Relaxed surfaces of Hf9Zn3PbPd (P63/mmc)

Miller indices refer to the conventional cell with roughly a = 8.7 Å, c = 8.7 Å. A slab's termination, or an adsorbate's site, needn't be the most stable one. Unless it was free, the lattice is the bulk crystal's, which may come from another functional.

A (10-12) slab (54 Hf, 6 Pb, 6 Pd and 18 Zn atoms), relaxed in r2SCAN+rVV10:
84
Lattice="8.8801 0 0 0 17.4902 0 0 0 25.9035" pbc="T T F"
Pb 0 3.806 7.392
Zn 2.391 2.269 7.618
Zn 6.489 2.269 7.618
Hf 2.837 5.203 8.245
Hf 6.043 5.203 8.245
Hf 0 0.878 8.263
Pd 0 9.25 8.422
Zn 4.44 9.96 8.406
Hf 0 6.498 8.573
Pb 4.44 12.731 8.811
Hf 1.887 14.338 9.16
Hf 6.993 14.338 9.16
Hf 4.44 2.936 9.285
Hf 2.746 8.046 9.537
Hf 6.134 8.046 9.537
Hf 1.728 11.039 9.511
Hf 7.152 11.039 9.511
Hf 2.666 0.156 9.622
Hf 6.214 0.156 9.622
Pd 0 16.015 9.603
Zn 4.44 15.451 10.141
Hf 1.74 3.078 10.236
Hf 7.14 3.078 10.236
Zn 1.6 5.852 10.723
Zn 7.28 5.852 10.723
Hf 4.44 5.596 10.81
Hf 0 8.529 10.93
Hf 4.44 10.264 11.049
Hf 0 0.83 11.13
Hf 0 13.055 11.343
Zn 2.864 12.853 11.412
Zn 6.016 12.853 11.412
Hf 1.759 15.756 11.853
Hf 7.121 15.756 11.853
Pd 4.44 2.706 11.964
Hf 4.44 0.118 12.077
Zn 0 3.301 12.291
Hf 1.796 10.568 12.573
Hf 7.084 10.568 12.573
Hf 2.728 7.567 12.685
Hf 6.152 7.567 12.685
Pb 0 5.947 12.952
Pb 4.44 14.692 12.952
Hf 2.728 4.326 13.219
Hf 6.152 4.326 13.219
Hf 1.796 1.325 13.331
Hf 7.084 1.325 13.331
Zn 0 8.593 13.612
Hf 4.44 11.775 13.826
Pd 4.44 9.187 13.939
Hf 1.759 13.627 14.051
Hf 7.121 13.627 14.051
Zn 2.864 16.53 14.491
Zn 6.016 16.53 14.491
Hf 0 16.328 14.56
Hf 0 11.063 14.774
Hf 4.44 1.629 14.854
Hf 0 3.364 14.973
Hf 4.44 6.297 15.093
Zn 1.6 6.041 15.18
Zn 7.28 6.041 15.18
Hf 1.74 8.815 15.668
Hf 7.14 8.815 15.668
Zn 4.44 13.932 15.762
Hf 2.666 11.737 16.282
Hf 6.214 11.737 16.282
Pd 0 13.368 16.3
Hf 1.728 0.854 16.393
Hf 7.152 0.854 16.393
Hf 2.746 3.847 16.367
Hf 6.134 3.847 16.367
Hf 4.44 8.957 16.619
Hf 1.887 15.045 16.744
Hf 6.993 15.045 16.744
Pb 4.44 16.653 17.092
Hf 0 5.395 17.33
Zn 4.44 1.933 17.498
Pd 0 2.643 17.481
Hf 0 11.015 17.64
Hf 2.837 6.69 17.658
Hf 6.043 6.69 17.658
Zn 2.391 9.624 18.285
Zn 6.489 9.624 18.285
Pb 0 8.087 18.511

A (10-12) slab (90 Hf, 10 Pb, 10 Pd and 30 Zn atoms), relaxed in r2SCAN+rVV10:
140
Lattice="8.8801 0 0 0 17.4902 0 0 0 33.2262" pbc="T T F"
Pb 0 3.781 7.416
Zn 2.402 2.262 7.614
Zn 6.478 2.262 7.614
Hf 0 0.872 8.274
Hf 2.835 5.155 8.333
Hf 6.046 5.155 8.333
Zn 4.44 9.807 8.416
Pd 0 9.165 8.512
Hf 0 6.453 8.629
Pb 4.44 12.624 8.806
Hf 1.876 14.214 9.118
Hf 7.004 14.214 9.118
Hf 4.44 2.863 9.313
Hf 2.665 0.054 9.527
Hf 6.215 0.054 9.527
Pd 0 15.965 9.457
Hf 2.728 7.957 9.64
Hf 6.152 7.957 9.64
Hf 1.708 10.96 9.584
Hf 7.172 10.96 9.584
Zn 4.44 15.37 10.079
Hf 1.723 2.94 10.25
Hf 7.157 2.94 10.25
Zn 1.543 5.719 10.794
Zn 7.337 5.719 10.794
Hf 4.44 5.518 10.879
Hf 4.44 10.287 11.017
Hf 0 8.465 11.054
Hf 0 0.666 11.198
Hf 0 13.082 11.32
Zn 2.859 12.778 11.458
Zn 6.021 12.778 11.458
Hf 1.757 15.659 11.735
Hf 7.123 15.659 11.735
Hf 4.44 0.097 11.992
Pd 4.44 2.703 11.989
Zn 0 3.322 12.294
Hf 2.613 7.447 12.741
Hf 6.267 7.447 12.741
Hf 1.668 10.563 12.708
Hf 7.212 10.563 12.708
Pb 4.44 14.678 12.895
Pb 0 5.964 13.098
Hf 1.811 1.424 13.308
Hf 7.069 1.424 13.308
Hf 2.738 4.29 13.308
Hf 6.142 4.29 13.308
Pd 4.44 9.172 13.44
Zn 0 8.647 13.863
Hf 4.44 11.743 13.976
Hf 1.82 13.544 14.022
Hf 7.06 13.544 14.022
Hf 0 16.375 14.279
Zn 2.766 16.53 14.326
Zn 6.115 16.53 14.326
Hf 4.44 1.662 14.725
Hf 0 3.57 14.989
Hf 4.44 6.34 15.122
Zn 1.696 6.055 15.31
Zn 7.184 6.055 15.31
Hf 2.673 9.04 15.434
Hf 6.208 9.04 15.434
Hf 0 10.854 15.474
Zn 4.44 14.001 15.651
Pd 0 13.476 15.91
Hf 1.812 0.74 16.407
Hf 7.068 0.74 16.407
Hf 2.796 3.823 16.511
Hf 6.084 3.823 16.511
Pb 0 7.929 16.613
Pb 4.44 16.674 16.613
Hf 2.796 12.034 16.715
Hf 6.084 12.034 16.715
Hf 1.812 15.118 16.819
Hf 7.068 15.118 16.819
Pd 0 2.381 17.316
Zn 4.44 1.856 17.575
Hf 0 5.004 17.752
Hf 2.673 6.817 17.792
Hf 6.208 6.817 17.792
Zn 1.696 9.803 17.916
Zn 7.184 9.803 17.916
Hf 4.44 9.517 18.104
Hf 0 12.288 18.237
Hf 4.44 14.195 18.501
Zn 2.766 16.817 18.9
Zn 6.115 16.817 18.9
Hf 0 16.973 18.948
Hf 1.82 2.314 19.204
Hf 7.06 2.314 19.204
Hf 4.44 4.114 19.25
Zn 0 7.211 19.363
Pd 4.44 6.685 19.786
Hf 2.738 11.567 19.918
Hf 6.142 11.567 19.918
Hf 1.811 14.434 19.919
Hf 7.069 14.434 19.919
Pb 0 9.893 20.128
Pb 4.44 1.18 20.331
Hf 1.668 5.294 20.518
Hf 7.212 5.294 20.518
Hf 2.613 8.41 20.486
Hf 6.267 8.41 20.486
Zn 0 12.536 20.932
Pd 4.44 13.154 21.237
Hf 4.44 15.76 21.234
Hf 1.757 0.199 21.492
Hf 7.123 0.199 21.492
Zn 2.859 3.079 21.768
Zn 6.021 3.079 21.768
Hf 0 2.775 21.906
Hf 0 15.191 22.028
Hf 4.44 5.57 22.209
Hf 0 7.393 22.172
Hf 4.44 10.339 22.347
Zn 1.543 10.139 22.433
Zn 7.337 10.139 22.433
Hf 1.723 12.917 22.977
Hf 7.157 12.917 22.977
Zn 4.44 0.487 23.147
Hf 1.708 4.897 23.642
Hf 7.172 4.897 23.642
Hf 2.728 7.9 23.586
Hf 6.152 7.9 23.586
Hf 2.665 15.803 23.699
Hf 6.215 15.803 23.699
Pd 0 17.382 23.769
Hf 4.44 12.995 23.913
Hf 1.876 1.644 24.108
Hf 7.004 1.644 24.108
Pb 4.44 3.233 24.42
Hf 0 9.405 24.597
Pd 0 6.692 24.714
Zn 4.44 6.05 24.81
Hf 2.835 10.702 24.893
Hf 6.046 10.702 24.893
Hf 0 14.986 24.952
Zn 2.402 13.595 25.613
Zn 6.478 13.595 25.613
Pb 0 12.076 25.81
